Relaxed point defects in CaRhO3 (Cmcm)

Each is one defect in a periodic cell, named by the atoms that it adds and removes. Nearby atoms may have rearranged, and its site needn't be the most stable one. Unless it was free, the lattice is the bulk crystal's, which may come from another functional.

One O vacancy (Ca12O35Rh12, net moment 12 μB), relaxed in r2SCAN:
59
Lattice="-9.3226 0 0 0 -9.7885 0 4.6613 4.8943 7.2877" pbc="T T T"
Rh -4.661 -4.898 0.018
Rh -6.215 -0.004 0.004
Rh -3.107 -0.004 0.004
Rh 0 -0.009 0.017
O -7.769 -8.551 0.388
O -1.554 -8.551 0.388
O -4.661 -8.542 0.36
O -6.23 -3.655 0.398
O -3.093 -3.655 0.398
Ca -6.216 -7.339 1.82
Ca -3.106 -7.339 1.82
O -7.79 -5.635 1.818
O -4.661 -5.635 1.831
O -1.533 -5.635 1.818
Ca -4.661 -2.44 1.808
O 0 -0.757 1.836
O -6.199 -0.717 1.838
O -3.124 -0.717 1.838
Ca 0 -7.358 1.853
Ca -7.711 -2.392 1.899
Ca -1.612 -2.392 1.899
O 0 -3.641 3.178
O -6.212 -3.644 3.268
O -3.111 -3.644 3.268
O -1.555 1.246 3.29
O 1.555 1.246 3.29
O -4.661 1.279 3.268
Rh -4.661 -4.883 3.641
Rh -1.552 -4.893 3.628
Rh 1.552 -4.893 3.628
Rh -6.206 0.024 3.669
Rh -3.117 0.024 3.669
Rh 0 0.002 3.666
O -6.228 -6.13 4.014
O -3.095 -6.13 4.014
O 0 -6.129 4.021
O -4.661 -1.219 4.045
O -1.565 -1.237 4.048
O 1.565 -1.237 4.048
Ca -4.661 2.54 5.345
O -4.661 -4.163 5.479
O -1.548 -4.163 5.461
O 1.548 -4.163 5.461
Ca -3.099 -2.464 5.474
Ca 0 -2.456 5.453
Ca 3.099 -2.464 5.474
O 0 0.742 5.486
O -3.175 0.775 5.501
O 3.175 0.775 5.501
Ca -1.561 2.443 5.492
Ca 1.561 2.443 5.492
O -1.527 -1.263 6.938
O 1.527 -1.263 6.938
O -4.661 -1.215 6.906
O -3.134 3.607 6.94
O 3.134 3.607 6.94
O 0 3.651 6.916
Rh -3.144 -0.005 7.285
Rh 3.144 -0.005 7.285
